Relaxed surfaces of Cu49Ni2Ge6 (R-3)

Miller indices refer to the conventional cell with roughly a = 11.1 Å, c = 18.7 Å. A slab's termination, or an adsorbate's site, needn't be the most stable one. Unless it was free, the lattice is the bulk crystal's, which may come from another functional.

A (0001) slab (98 Cu, 12 Ge and 4 Ni atoms), relaxed in RPBE:
114
Lattice="11.377 0 0 -5.6885 9.8528 0 0 0 24.8894" pbc="T T F"
Ge 2.31 1.007 6.969
Ge 9.35 1.497 6.969
Ge 5.406 7.348 6.969
Cu 6.895 0.515 7.132
Cu 4.769 2.076 7.125
Cu 0.294 2.603 7.106
Cu 7.194 3.092 7.125
Cu 2.687 3.624 7.132
Cu -1.803 4.145 7.125
Cu 5.102 4.684 7.125
Cu 0.601 5.187 7.137
Cu 7.483 5.714 7.132
Cu 3 6.219 7.125
Cu -1.496 6.739 7.137
Cu 0.896 7.779 7.137
Cu -3.581 8.297 7.106
Cu 3.288 8.806 7.106
Cu -1.198 9.342 7.125
Ni 0 0 7.153
Cu 8.404 0.355 9.239
Cu 3.87 0.851 9.239
Cu -0.587 1.381 9.243
Cu 6.264 1.9 9.212
Cu 1.794 2.397 9.239
Cu 8.705 2.926 9.239
Cu 4.202 3.478 9.212
Cu -0.287 3.978 9.232
Cu 6.6 4.475 9.212
Cu 2.098 5.022 9.212
Cu -2.388 5.525 9.212
Cu 4.49 6.076 9.239
Cu 0 6.569 9.227
Cu 6.868 7.101 9.239
Cu 2.387 7.615 9.232
Cu -2.1 8.113 9.232
Cu 4.786 8.654 9.243
Cu 0.29 9.159 9.212
Cu -4.199 9.67 9.243
Cu 1.203 3.796 11.337
Cu -0.914 5.377 11.328
Cu 1.489 6.373 11.328
Cu -3.003 6.912 11.337
Cu -0.575 7.956 11.328
Cu 1.799 8.997 11.337
Cu 9.895 0.188 11.37
Cu 5.382 0.674 11.36
Cu 0.904 1.189 11.37
Ge 7.718 1.78 11.394
Ge 3.371 2.279 11.394
Cu -1.169 2.77 11.368
Ni 5.689 3.284 11.366
Cu 8.102 4.324 11.36
Cu 3.581 4.855 11.36
Ge 5.977 5.794 11.394
Cu 3.874 7.456 11.368
Cu 6.267 8.475 11.37
Cu -2.706 9.48 11.368
Cu 8.394 0.372 13.521
Cu -0.578 1.378 13.52
Cu 1.814 2.397 13.521
Ge -0.288 4.059 13.495
Cu 2.108 4.998 13.53
Cu -2.414 5.528 13.53
Ni 0 6.569 13.524
Cu 6.857 7.083 13.521
Ge 2.317 7.574 13.495
Ge -2.029 8.073 13.495
Cu 4.785 8.663 13.52
Cu 0.306 9.179 13.53
Cu -4.206 9.665 13.52
Cu 3.889 0.856 13.553
Cu 6.263 1.897 13.561
Cu 8.691 2.94 13.553
Cu 4.2 3.48 13.561
Cu 6.603 4.476 13.561
Cu 4.485 6.057 13.553
Cu 9.887 0.183 15.647
Cu 0.903 1.199 15.647
Cu 1.198 3.777 15.65
Cu -3.017 6.927 15.65
Cu 6.275 8.471 15.647
Cu 1.818 9.002 15.65
Cu 5.398 0.694 15.677
Cu 7.789 1.74 15.657
Cu 3.301 2.237 15.657
Cu -1.179 2.752 15.651
Cu 5.689 3.284 15.662
Cu 8.077 4.328 15.677
Cu 3.59 4.831 15.677
Cu -0.911 5.378 15.678
Cu 5.976 5.875 15.657
Cu 1.487 6.375 15.678
Cu 3.895 7.455 15.651
Cu -0.575 7.953 15.678
Cu -2.715 9.498 15.651
Ni 0 0 17.737
Cu 6.886 0.511 17.765
Cu 2.401 1.047 17.783
Cu 9.27 1.556 17.783
Cu 4.793 2.073 17.752
Cu 7.185 3.114 17.752
Cu 2.688 3.634 17.765
Cu -1.795 4.139 17.758
Cu 5.088 4.665 17.752
Cu 0.586 5.168 17.765
Cu 7.491 5.708 17.765
Cu 3.002 6.229 17.758
Cu -1.506 6.761 17.765
Cu 5.395 7.25 17.783
Cu 0.919 7.776 17.765
Cu -1.207 9.338 17.758
Ge 0.283 2.504 17.92
Ge -3.661 8.356 17.92
Ge 3.378 8.846 17.92

A (0001) slab with H added as an adsorbate (98 Cu, 12 Ge, 1 H and 4 Ni atoms), relaxed in RPBE with the first 76 atoms held:
115
Lattice="11.377 0 0 -5.6885 9.8528 0 0 0 24.8894" pbc="T T F"
Ge 2.31 1.007 5.719
Ge 9.35 1.497 5.719
Ge 5.406 7.348 5.719
Ni 0 0 5.903
Cu 6.895 0.515 5.882
Cu 4.769 2.076 5.875
Cu 0.294 2.603 5.856
Cu 7.194 3.092 5.875
Cu 2.687 3.624 5.882
Cu -1.803 4.145 5.875
Cu 5.102 4.684 5.875
Cu 0.601 5.187 5.887
Cu 7.483 5.714 5.882
Cu 3 6.219 5.875
Cu -1.496 6.739 5.887
Cu 0.896 7.779 5.887
Cu -3.581 8.297 5.856
Cu 3.288 8.806 5.856
Cu -1.198 9.342 5.875
Cu 8.404 0.355 7.989
Cu 3.87 0.851 7.989
Cu -0.587 1.381 7.993
Cu 6.264 1.9 7.962
Cu 1.794 2.397 7.989
Cu 8.705 2.926 7.989
Cu 4.202 3.478 7.962
Cu -0.287 3.978 7.982
Cu 6.6 4.475 7.962
Cu 2.098 5.022 7.962
Cu -2.388 5.525 7.962
Cu 4.49 6.076 7.989
Cu 0 6.569 7.977
Cu 6.868 7.101 7.989
Cu 2.387 7.615 7.982
Cu -2.1 8.113 7.982
Cu 4.786 8.654 7.993
Cu 0.29 9.159 7.962
Cu -4.199 9.67 7.993
Cu 9.895 0.188 10.12
Cu 5.382 0.674 10.11
Cu 0.904 1.189 10.12
Ge 7.718 1.78 10.144
Ge 3.371 2.279 10.144
Cu -1.169 2.77 10.118
Ni 5.689 3.284 10.116
Cu 1.203 3.796 10.087
Cu 8.102 4.324 10.11
Cu 3.581 4.855 10.11
Cu -0.914 5.377 10.078
Ge 5.977 5.794 10.144
Cu 1.489 6.373 10.078
Cu -3.003 6.912 10.087
Cu 3.874 7.456 10.118
Cu -0.575 7.956 10.078
Cu 6.267 8.475 10.12
Cu 1.799 8.997 10.087
Cu -2.706 9.48 10.118
Ge -0.288 4.059 12.245
Ge 2.317 7.574 12.245
Ge -2.029 8.073 12.245
Cu 8.394 0.372 12.271
Cu 3.889 0.856 12.303
Cu -0.578 1.378 12.27
Cu 6.263 1.897 12.311
Cu 1.814 2.397 12.271
Cu 8.691 2.94 12.303
Cu 4.2 3.48 12.311
Cu 6.603 4.476 12.311
Cu 2.108 4.998 12.28
Cu -2.414 5.528 12.28
Cu 4.485 6.057 12.303
Ni 0 6.569 12.274
Cu 6.857 7.083 12.271
Cu 4.785 8.663 12.27
Cu 0.306 9.179 12.28
Cu -4.206 9.665 12.27
Cu 9.886 0.181 14.396
Cu 5.398 0.699 14.425
Cu 0.906 1.202 14.389
Cu 7.79 1.745 14.405
Cu 3.305 2.256 14.422
Cu -1.172 2.757 14.402
Cu 5.682 3.297 14.425
Cu 1.213 3.783 14.422
Cu 8.076 4.33 14.425
Cu 3.59 4.837 14.396
Cu -0.914 5.379 14.426
Cu 5.966 5.872 14.422
Cu 1.5 6.374 14.444
Cu -3.018 6.931 14.397
Cu 3.889 7.444 14.426
Cu -0.575 7.954 14.425
Cu 6.274 8.477 14.39
Cu 1.818 9.008 14.394
Cu -2.714 9.503 14.4
Ni 0.006 0.026 16.478
Cu 6.899 0.512 16.514
Cu 2.407 1.063 16.526
Cu 9.275 1.564 16.527
Cu 4.809 2.056 16.502
Cu 7.182 3.12 16.501
Cu -1.803 4.141 16.509
Cu 0.553 5.182 16.514
Cu 7.49 5.711 16.513
Cu -1.512 6.773 16.513
Cu 5.423 7.287 16.528
Cu 0.929 7.779 16.51
Cu -1.197 9.341 16.506
Cu 2.694 3.651 16.579
Cu 5.086 4.678 16.554
Cu 3.013 6.228 16.566
Ge 0.297 2.523 16.666
Ge -3.65 8.379 16.661
Ge 3.384 8.846 16.672
H 3.595 4.85 17.472

A (0001) slab with H added as an adsorbate (98 Cu, 12 Ge, 1 H and 4 Ni atoms), relaxed in RPBE with the first 76 atoms held:
115
Lattice="11.377 0 0 -5.6885 9.8528 0 0 0 24.8894" pbc="T T F"
Ge 2.31 1.007 5.719
Ge 9.35 1.497 5.719
Ge 5.406 7.348 5.719
Ni 0 0 5.903
Cu 6.895 0.515 5.882
Cu 4.769 2.076 5.875
Cu 0.294 2.603 5.856
Cu 7.194 3.092 5.875
Cu 2.687 3.624 5.882
Cu -1.803 4.145 5.875
Cu 5.102 4.684 5.875
Cu 0.601 5.187 5.887
Cu 7.483 5.714 5.882
Cu 3 6.219 5.875
Cu -1.496 6.739 5.887
Cu 0.896 7.779 5.887
Cu -3.581 8.297 5.856
Cu 3.288 8.806 5.856
Cu -1.198 9.342 5.875
Cu 8.404 0.355 7.989
Cu 3.87 0.851 7.989
Cu -0.587 1.381 7.993
Cu 6.264 1.9 7.962
Cu 1.794 2.397 7.989
Cu 8.705 2.926 7.989
Cu 4.202 3.478 7.962
Cu -0.287 3.978 7.982
Cu 6.6 4.475 7.962
Cu 2.098 5.022 7.962
Cu -2.388 5.525 7.962
Cu 4.49 6.076 7.989
Cu 0 6.569 7.977
Cu 6.868 7.101 7.989
Cu 2.387 7.615 7.982
Cu -2.1 8.113 7.982
Cu 4.786 8.654 7.993
Cu 0.29 9.159 7.962
Cu -4.199 9.67 7.993
Cu 9.895 0.188 10.12
Cu 5.382 0.674 10.11
Cu 0.904 1.189 10.12
Ge 7.718 1.78 10.144
Ge 3.371 2.279 10.144
Cu -1.169 2.77 10.118
Ni 5.689 3.284 10.116
Cu 1.203 3.796 10.087
Cu 8.102 4.324 10.11
Cu 3.581 4.855 10.11
Cu -0.914 5.377 10.078
Ge 5.977 5.794 10.144
Cu 1.489 6.373 10.078
Cu -3.003 6.912 10.087
Cu 3.874 7.456 10.118
Cu -0.575 7.956 10.078
Cu 6.267 8.475 10.12
Cu 1.799 8.997 10.087
Cu -2.706 9.48 10.118
Ge -0.288 4.059 12.245
Ge 2.317 7.574 12.245
Ge -2.029 8.073 12.245
Cu 8.394 0.372 12.271
Cu 3.889 0.856 12.303
Cu -0.578 1.378 12.27
Cu 6.263 1.897 12.311
Cu 1.814 2.397 12.271
Cu 8.691 2.94 12.303
Cu 4.2 3.48 12.311
Cu 6.603 4.476 12.311
Cu 2.108 4.998 12.28
Cu -2.414 5.528 12.28
Cu 4.485 6.057 12.303
Ni 0 6.569 12.274
Cu 6.857 7.083 12.271
Cu 4.785 8.663 12.27
Cu 0.306 9.179 12.28
Cu -4.206 9.665 12.27
Cu 9.882 0.177 14.395
Cu 5.397 0.697 14.425
Cu 0.901 1.206 14.395
Cu 7.79 1.734 14.405
Cu 3.296 2.24 14.405
Cu -1.18 2.748 14.399
Cu 5.689 3.284 14.412
Cu 1.187 3.801 14.434
Cu 8.074 4.326 14.425
Cu 3.594 4.83 14.425
Cu -0.913 5.375 14.421
Cu 5.98 5.879 14.405
Cu 1.49 6.374 14.421
Cu -2.991 6.924 14.434
Cu 3.899 7.457 14.399
Cu -0.577 7.956 14.421
Cu 6.282 8.469 14.395
Cu 1.803 8.981 14.434
Cu -2.719 9.5 14.399
Ni 0 0 16.48
Cu 6.876 0.51 16.516
Cu 2.388 1.056 16.53
Cu 9.269 1.54 16.53
Cu 4.788 2.082 16.502
Cu 7.18 3.105 16.502
Cu 2.692 3.642 16.516
Cu -1.812 4.112 16.495
Cu 5.098 4.665 16.502
Cu 7.497 5.7 16.516
Cu 3.034 6.227 16.495
Cu 5.409 7.257 16.53
Cu -1.221 9.366 16.495
Cu 0.582 5.174 16.575
Cu -1.499 6.762 16.575
Cu 0.917 7.77 16.575
Ge 0.277 2.517 16.675
Ge -3.648 8.354 16.675
Ge 3.37 8.835 16.675
H 0 6.569 17.466

A (0001) slab with H added as an adsorbate (98 Cu, 12 Ge, 1 H and 4 Ni atoms), relaxed in RPBE with the first 76 atoms held:
115
Lattice="11.377 0 0 -5.6885 9.8528 0 0 0 24.8894" pbc="T T F"
Ge 2.31 1.007 5.719
Ge 9.35 1.497 5.719
Ge 5.406 7.348 5.719
Ni 0 0 5.903
Cu 6.895 0.515 5.882
Cu 4.769 2.076 5.875
Cu 0.294 2.603 5.856
Cu 7.194 3.092 5.875
Cu 2.687 3.624 5.882
Cu -1.803 4.145 5.875
Cu 5.102 4.684 5.875
Cu 0.601 5.187 5.887
Cu 7.483 5.714 5.882
Cu 3 6.219 5.875
Cu -1.496 6.739 5.887
Cu 0.896 7.779 5.887
Cu -3.581 8.297 5.856
Cu 3.288 8.806 5.856
Cu -1.198 9.342 5.875
Cu 8.404 0.355 7.989
Cu 3.87 0.851 7.989
Cu -0.587 1.381 7.993
Cu 6.264 1.9 7.962
Cu 1.794 2.397 7.989
Cu 8.705 2.926 7.989
Cu 4.202 3.478 7.962
Cu -0.287 3.978 7.982
Cu 6.6 4.475 7.962
Cu 2.098 5.022 7.962
Cu -2.388 5.525 7.962
Cu 4.49 6.076 7.989
Cu 0 6.569 7.977
Cu 6.868 7.101 7.989
Cu 2.387 7.615 7.982
Cu -2.1 8.113 7.982
Cu 4.786 8.654 7.993
Cu 0.29 9.159 7.962
Cu -4.199 9.67 7.993
Cu 9.895 0.188 10.12
Cu 5.382 0.674 10.11
Cu 0.904 1.189 10.12
Ge 7.718 1.78 10.144
Ge 3.371 2.279 10.144
Cu -1.169 2.77 10.118
Ni 5.689 3.284 10.116
Cu 1.203 3.796 10.087
Cu 8.102 4.324 10.11
Cu 3.581 4.855 10.11
Cu -0.914 5.377 10.078
Ge 5.977 5.794 10.144
Cu 1.489 6.373 10.078
Cu -3.003 6.912 10.087
Cu 3.874 7.456 10.118
Cu -0.575 7.956 10.078
Cu 6.267 8.475 10.12
Cu 1.799 8.997 10.087
Cu -2.706 9.48 10.118
Ge -0.288 4.059 12.245
Ge 2.317 7.574 12.245
Ge -2.029 8.073 12.245
Cu 8.394 0.372 12.271
Cu 3.889 0.856 12.303
Cu -0.578 1.378 12.27
Cu 6.263 1.897 12.311
Cu 1.814 2.397 12.271
Cu 8.691 2.94 12.303
Cu 4.2 3.48 12.311
Cu 6.603 4.476 12.311
Cu 2.108 4.998 12.28
Cu -2.414 5.528 12.28
Cu 4.485 6.057 12.303
Ni 0 6.569 12.274
Cu 6.857 7.083 12.271
Cu 4.785 8.663 12.27
Cu 0.306 9.179 12.28
Cu -4.206 9.665 12.27
Cu 9.887 0.188 14.386
Cu 5.393 0.697 14.422
Cu 0.901 1.192 14.395
Cu 7.784 1.74 14.402
Cu 3.299 2.236 14.405
Cu -1.179 2.757 14.399
Cu 5.678 3.307 14.434
Cu 1.195 3.779 14.397
Cu 8.074 4.326 14.427
Cu 3.588 4.828 14.418
Cu -0.906 5.381 14.425
Cu 5.979 5.881 14.403
Cu -3.011 6.925 14.401
Cu 3.894 7.456 14.41
Cu -0.57 7.954 14.426
Cu 6.266 8.449 14.422
Cu 1.818 9.01 14.394
Cu -2.721 9.492 14.402
Cu 1.515 6.374 14.456
Cu 6.875 0.522 16.51
Cu 2.394 1.027 16.528
Cu 9.26 1.575 16.525
Cu 4.786 2.076 16.498
Cu 7.18 3.122 16.498
Cu 2.664 3.603 16.502
Cu -1.785 4.143 16.506
Cu 5.094 4.664 16.547
Cu 0.591 5.173 16.519
Cu 7.524 5.71 16.507
Cu -1.488 6.769 16.514
Cu 0.939 7.779 16.517
Cu -1.205 9.338 16.504
Ni 5.668 9.845 16.482
Cu 3.011 6.218 16.573
Cu 5.385 7.249 16.633
Ge 0.274 2.491 16.662
Ge -3.672 8.348 16.677
Ge 3.355 8.89 16.653
H 4.496 5.997 17.472

A (0001) slab with H added as an adsorbate (98 Cu, 12 Ge, 1 H and 4 Ni atoms), relaxed in RPBE with the first 76 atoms held:
115
Lattice="11.377 0 0 -5.6885 9.8528 0 0 0 24.8894" pbc="T T F"
Ge 2.31 1.007 5.719
Ge 9.35 1.497 5.719
Ge 5.406 7.348 5.719
Ni 0 0 5.903
Cu 6.895 0.515 5.882
Cu 4.769 2.076 5.875
Cu 0.294 2.603 5.856
Cu 7.194 3.092 5.875
Cu 2.687 3.624 5.882
Cu -1.803 4.145 5.875
Cu 5.102 4.684 5.875
Cu 0.601 5.187 5.887
Cu 7.483 5.714 5.882
Cu 3 6.219 5.875
Cu -1.496 6.739 5.887
Cu 0.896 7.779 5.887
Cu -3.581 8.297 5.856
Cu 3.288 8.806 5.856
Cu -1.198 9.342 5.875
Cu 8.404 0.355 7.989
Cu 3.87 0.851 7.989
Cu -0.587 1.381 7.993
Cu 6.264 1.9 7.962
Cu 1.794 2.397 7.989
Cu 8.705 2.926 7.989
Cu 4.202 3.478 7.962
Cu -0.287 3.978 7.982
Cu 6.6 4.475 7.962
Cu 2.098 5.022 7.962
Cu -2.388 5.525 7.962
Cu 4.49 6.076 7.989
Cu 0 6.569 7.977
Cu 6.868 7.101 7.989
Cu 2.387 7.615 7.982
Cu -2.1 8.113 7.982
Cu 4.786 8.654 7.993
Cu 0.29 9.159 7.962
Cu -4.199 9.67 7.993
Cu 9.895 0.188 10.12
Cu 5.382 0.674 10.11
Cu 0.904 1.189 10.12
Ge 7.718 1.78 10.144
Ge 3.371 2.279 10.144
Cu -1.169 2.77 10.118
Ni 5.689 3.284 10.116
Cu 1.203 3.796 10.087
Cu 8.102 4.324 10.11
Cu 3.581 4.855 10.11
Cu -0.914 5.377 10.078
Ge 5.977 5.794 10.144
Cu 1.489 6.373 10.078
Cu -3.003 6.912 10.087
Cu 3.874 7.456 10.118
Cu -0.575 7.956 10.078
Cu 6.267 8.475 10.12
Cu 1.799 8.997 10.087
Cu -2.706 9.48 10.118
Ge -0.288 4.059 12.245
Ge 2.317 7.574 12.245
Ge -2.029 8.073 12.245
Cu 8.394 0.372 12.271
Cu 3.889 0.856 12.303
Cu -0.578 1.378 12.27
Cu 6.263 1.897 12.311
Cu 1.814 2.397 12.271
Cu 8.691 2.94 12.303
Cu 4.2 3.48 12.311
Cu 6.603 4.476 12.311
Cu 2.108 4.998 12.28
Cu -2.414 5.528 12.28
Cu 4.485 6.057 12.303
Ni 0 6.569 12.274
Cu 6.857 7.083 12.271
Cu 4.785 8.663 12.27
Cu 0.306 9.179 12.28
Cu -4.206 9.665 12.27
Cu 9.894 0.18 14.409
Cu 5.393 0.695 14.429
Cu 0.898 1.194 14.409
Cu 7.788 1.738 14.406
Cu 3.301 2.239 14.406
Cu -1.176 2.746 14.408
Cu 5.688 3.284 14.413
Cu 1.2 3.781 14.393
Cu 8.078 4.323 14.429
Cu 3.594 4.834 14.429
Cu -0.908 5.372 14.431
Cu 5.977 5.874 14.406
Cu 1.49 6.38 14.431
Cu -3.014 6.922 14.393
Cu 3.898 7.461 14.407
Cu -0.582 7.953 14.431
Cu 6.274 8.479 14.409
Cu 1.813 9.001 14.393
Cu -2.722 9.497 14.407
Cu 6.886 0.511 16.513
Cu 2.412 1.051 16.534
Cu 9.26 1.562 16.534
Cu 4.796 2.074 16.505
Cu 7.182 3.115 16.505
Cu 2.689 3.634 16.512
Cu -1.798 4.139 16.511
Cu 5.087 4.661 16.505
Cu 0.587 5.173 16.517
Cu 7.492 5.706 16.513
Cu 3.003 6.226 16.511
Cu -1.502 6.758 16.517
Cu 5.394 7.237 16.533
Cu 0.915 7.774 16.517
Cu -1.205 9.339 16.511
Ni 0 0.001 16.583
Ge 0.283 2.523 16.667
Ge -3.646 8.347 16.667
Ge 3.364 8.835 16.668
H -0.012 0.018 18.065

A (0001) slab with OH added as an adsorbate (98 Cu, 12 Ge, 1 H, 4 Ni and 1 O atoms), relaxed in RPBE with the first 76 atoms held:
116
Lattice="11.377 0 0 -5.6885 9.8528 0 0 0 24.8894" pbc="T T F"
Ge 2.31 1.007 5.719
Ge 9.35 1.497 5.719
Ge 5.406 7.348 5.719
Ni 0 0 5.903
Cu 6.895 0.515 5.882
Cu 4.769 2.076 5.875
Cu 0.294 2.603 5.856
Cu 7.194 3.092 5.875
Cu 2.687 3.624 5.882
Cu -1.803 4.145 5.875
Cu 5.102 4.684 5.875
Cu 0.601 5.187 5.887
Cu 7.483 5.714 5.882
Cu 3 6.219 5.875
Cu -1.496 6.739 5.887
Cu 0.896 7.779 5.887
Cu -3.581 8.297 5.856
Cu 3.288 8.806 5.856
Cu -1.198 9.342 5.875
Cu 8.404 0.355 7.989
Cu 3.87 0.851 7.989
Cu -0.587 1.381 7.993
Cu 6.264 1.9 7.962
Cu 1.794 2.397 7.989
Cu 8.705 2.926 7.989
Cu 4.202 3.478 7.962
Cu -0.287 3.978 7.982
Cu 6.6 4.475 7.962
Cu 2.098 5.022 7.962
Cu -2.388 5.525 7.962
Cu 4.49 6.076 7.989
Cu 0 6.569 7.977
Cu 6.868 7.101 7.989
Cu 2.387 7.615 7.982
Cu -2.1 8.113 7.982
Cu 4.786 8.654 7.993
Cu 0.29 9.159 7.962
Cu -4.199 9.67 7.993
Cu 9.895 0.188 10.12
Cu 5.382 0.674 10.11
Cu 0.904 1.189 10.12
Ge 7.718 1.78 10.144
Ge 3.371 2.279 10.144
Cu -1.169 2.77 10.118
Ni 5.689 3.284 10.116
Cu 1.203 3.796 10.087
Cu 8.102 4.324 10.11
Cu 3.581 4.855 10.11
Cu -0.914 5.377 10.078
Ge 5.977 5.794 10.144
Cu 1.489 6.373 10.078
Cu -3.003 6.912 10.087
Cu 3.874 7.456 10.118
Cu -0.575 7.956 10.078
Cu 6.267 8.475 10.12
Cu 1.799 8.997 10.087
Cu -2.706 9.48 10.118
Ge -0.288 4.059 12.245
Ge 2.317 7.574 12.245
Ge -2.029 8.073 12.245
Cu 8.394 0.372 12.271
Cu 3.889 0.856 12.303
Cu -0.578 1.378 12.27
Cu 6.263 1.897 12.311
Cu 1.814 2.397 12.271
Cu 8.691 2.94 12.303
Cu 4.2 3.48 12.311
Cu 6.603 4.476 12.311
Cu 2.108 4.998 12.28
Cu -2.414 5.528 12.28
Cu 4.485 6.057 12.303
Ni 0 6.569 12.274
Cu 6.857 7.083 12.271
Cu 4.785 8.663 12.27
Cu 0.306 9.179 12.28
Cu -4.206 9.665 12.27
Cu 9.883 0.183 14.393
Cu 5.4 0.695 14.414
Cu 0.905 1.203 14.393
Cu 7.793 1.742 14.397
Cu 3.301 2.233 14.397
Cu -1.174 2.752 14.39
Cu 5.688 3.284 14.407
Cu 1.193 3.796 14.429
Cu 8.075 4.329 14.414
Cu 3.59 4.829 14.414
Cu 5.972 5.878 14.397
Cu -2.998 6.922 14.429
Cu 3.892 7.46 14.39
Cu 6.277 8.468 14.393
Cu 1.805 8.988 14.429
Cu -2.718 9.494 14.39
Cu -0.906 5.39 14.467
Cu 1.474 6.373 14.467
Cu -0.567 7.943 14.468
Ni 0 0 16.484
Cu 6.88 0.565 16.506
Cu 2.394 1.053 16.53
Cu 9.268 1.547 16.53
Cu 4.797 2.082 16.501
Cu 7.175 3.114 16.501
Cu 2.737 3.613 16.506
Cu -1.839 4.095 16.477
Cu 5.093 4.657 16.501
Cu 7.448 5.676 16.506
Cu 3.061 6.212 16.477
Cu 5.403 7.253 16.53
Cu -1.222 9.398 16.477
Cu 0.634 5.025 16.591
Cu -1.654 6.792 16.592
Cu 1.02 7.89 16.592
Ge 0.276 2.476 16.67
Ge -3.683 8.376 16.67
Ge 3.406 8.854 16.67
O -0.001 6.569 17.807
H -0.001 6.568 18.778

A (0001) slab with OH added as an adsorbate (98 Cu, 12 Ge, 1 H, 4 Ni and 1 O atoms), relaxed in RPBE with the first 76 atoms held:
116
Lattice="11.377 0 0 -5.6885 9.8528 0 0 0 24.8894" pbc="T T F"
Ge 2.31 1.007 5.719
Ge 9.35 1.497 5.719
Ge 5.406 7.348 5.719
Ni 0 0 5.903
Cu 6.895 0.515 5.882
Cu 4.769 2.076 5.875
Cu 0.294 2.603 5.856
Cu 7.194 3.092 5.875
Cu 2.687 3.624 5.882
Cu -1.803 4.145 5.875
Cu 5.102 4.684 5.875
Cu 0.601 5.187 5.887
Cu 7.483 5.714 5.882
Cu 3 6.219 5.875
Cu -1.496 6.739 5.887
Cu 0.896 7.779 5.887
Cu -3.581 8.297 5.856
Cu 3.288 8.806 5.856
Cu -1.198 9.342 5.875
Cu 8.404 0.355 7.989
Cu 3.87 0.851 7.989
Cu -0.587 1.381 7.993
Cu 6.264 1.9 7.962
Cu 1.794 2.397 7.989
Cu 8.705 2.926 7.989
Cu 4.202 3.478 7.962
Cu -0.287 3.978 7.982
Cu 6.6 4.475 7.962
Cu 2.098 5.022 7.962
Cu -2.388 5.525 7.962
Cu 4.49 6.076 7.989
Cu 0 6.569 7.977
Cu 6.868 7.101 7.989
Cu 2.387 7.615 7.982
Cu -2.1 8.113 7.982
Cu 4.786 8.654 7.993
Cu 0.29 9.159 7.962
Cu -4.199 9.67 7.993
Cu 9.895 0.188 10.12
Cu 5.382 0.674 10.11
Cu 0.904 1.189 10.12
Ge 7.718 1.78 10.144
Ge 3.371 2.279 10.144
Cu -1.169 2.77 10.118
Ni 5.689 3.284 10.116
Cu 1.203 3.796 10.087
Cu 8.102 4.324 10.11
Cu 3.581 4.855 10.11
Cu -0.914 5.377 10.078
Ge 5.977 5.794 10.144
Cu 1.489 6.373 10.078
Cu -3.003 6.912 10.087
Cu 3.874 7.456 10.118
Cu -0.575 7.956 10.078
Cu 6.267 8.475 10.12
Cu 1.799 8.997 10.087
Cu -2.706 9.48 10.118
Ge -0.288 4.059 12.245
Ge 2.317 7.574 12.245
Ge -2.029 8.073 12.245
Cu 8.394 0.372 12.271
Cu 3.889 0.856 12.303
Cu -0.578 1.378 12.27
Cu 6.263 1.897 12.311
Cu 1.814 2.397 12.271
Cu 8.691 2.94 12.303
Cu 4.2 3.48 12.311
Cu 6.603 4.476 12.311
Cu 2.108 4.998 12.28
Cu -2.414 5.528 12.28
Cu 4.485 6.057 12.303
Ni 0 6.569 12.274
Cu 6.857 7.083 12.271
Cu 4.785 8.663 12.27
Cu 0.306 9.179 12.28
Cu -4.206 9.665 12.27
Cu 9.883 0.177 14.391
Cu 5.396 0.693 14.415
Cu 0.899 1.189 14.387
Cu 7.786 1.739 14.398
Cu 3.296 2.254 14.426
Cu -1.176 2.751 14.395
Cu 5.679 3.299 14.433
Cu 1.212 3.775 14.426
Cu 8.079 4.324 14.42
Cu -0.915 5.378 14.414
Cu 5.966 5.858 14.424
Cu 1.504 6.371 14.447
Cu -3.018 6.925 14.389
Cu 3.887 7.439 14.429
Cu -0.577 7.952 14.416
Cu 6.275 8.47 14.381
Cu 1.815 9.005 14.389
Cu -2.715 9.494 14.39
Cu 3.588 4.83 14.464
Ni 0.002 0.009 16.48
Cu 6.895 0.505 16.51
Cu 2.4 1.009 16.516
Cu 9.268 1.557 16.528
Cu 4.815 2.027 16.479
Cu 7.206 3.101 16.498
Cu -1.797 4.133 16.506
Cu 0.53 5.186 16.491
Cu 7.525 5.712 16.506
Cu -1.511 6.77 16.508
Cu 5.436 7.294 16.497
Cu 0.891 7.792 16.504
Cu -1.201 9.332 16.503
Cu 2.608 3.547 16.596
Cu 5.186 4.666 16.575
Cu 2.972 6.325 16.582
Ge 0.262 2.489 16.661
Ge -3.642 8.354 16.667
Ge 3.379 8.873 16.663
O 3.588 4.83 17.882
H 3.586 4.842 18.853
